Relaxed structures: R-3m Pt2Te3(0001) on P4/mmm MnIr(110)

2 cells of Pt2Te3(0001) on 2 of MnIr(110), with [1-210] along [1-10]; the film is strained by +3.5% and −3.9% in the plane and +0.9% along its normal. The learned potential PET-MAD placed the film on the substrate, for up to three pairs of terminations. DFT then relaxed up to 6 Å on each side of the interface, with the rest of the substrate held and the rest of the film rigid, and the same atoms of each slab alone.

The interface (12 Ir, 12 Mn, 8 Pt and 12 Te atoms), relaxed in r2SCAN+rVV10:
44
Lattice="0 3.8584 0 -7.1964 0 0 0 0 40.32" pbc="T T F"
Ir -5.397 0 6.725
Ir -1.799 0 6.725
Mn -3.598 1.929 6.725
Mn 0 1.929 6.725
Mn -3.598 0 8.655
Mn 0 0 8.655
Ir -5.397 1.929 8.655
Ir -1.799 1.929 8.655
Ir -5.397 0 10.584
Ir -1.799 0 10.584
Mn -3.598 1.929 10.584
Mn 0 1.929 10.584
Mn -3.594 0 12.512
Mn -0.009 0 12.52
Ir -5.4 1.929 12.502
Ir -1.798 1.929 12.509
Ir -5.396 0 14.435
Mn -3.576 1.929 14.449
Mn -0.021 1.929 14.431
Ir -1.805 0 14.491
Ir -5.411 1.929 16.304
Mn -7.148 0 16.363
Mn -3.668 0 16.421
Ir -1.798 1.929 16.433
Te -1.79 0 18.473
Te -5.382 1.929 18.816
Pt -4.114 0 20.135
Pt -0.495 1.929 20.149
Te -2.822 1.929 21.466
Te -6.461 0.001 21.554
Te -1.556 0 24.152
Te -5.154 1.93 24.152
Pt -3.888 0.001 25.358
Pt -0.29 1.93 25.358
Pt -6.244 0.001 26.834
Pt -2.645 1.93 26.834
Te -1.381 0.001 28.04
Te -4.98 1.931 28.04
Te -0.106 1.922 30.751
Te -3.704 3.851 30.751
Pt -2.449 1.922 32.133
Pt -6.047 3.851 32.133
Te -4.787 1.921 33.538
Te -1.189 3.85 33.538

The strained slab of R-3m Pt2Te3(0001) alone (8 Pt and 12 Te atoms), relaxed in r2SCAN+rVV10:
20
Lattice="0 3.8584 0 -7.1964 0 0 0 0 28" pbc="T T F"
Te -5.422 1.928 6.582
Te -1.824 3.857 6.581
Pt -0.566 1.928 7.966
Pt -4.163 3.857 7.966
Te -2.923 1.928 9.339
Te -6.521 3.857 9.339
Te -1.58 0.002 12.056
Te -5.179 1.931 12.056
Pt -3.913 0.002 13.262
Pt -0.314 1.931 13.262
Pt -6.268 0.003 14.738
Pt -2.67 1.932 14.738
Te -1.406 0.003 15.944
Te -5.004 1.932 15.944
Te -0.13 1.923 18.655
Te -3.729 3.852 18.655
Pt -2.473 1.923 20.037
Pt -6.071 3.853 20.037
Te -4.812 1.923 21.443
Te -1.213 3.852 21.443
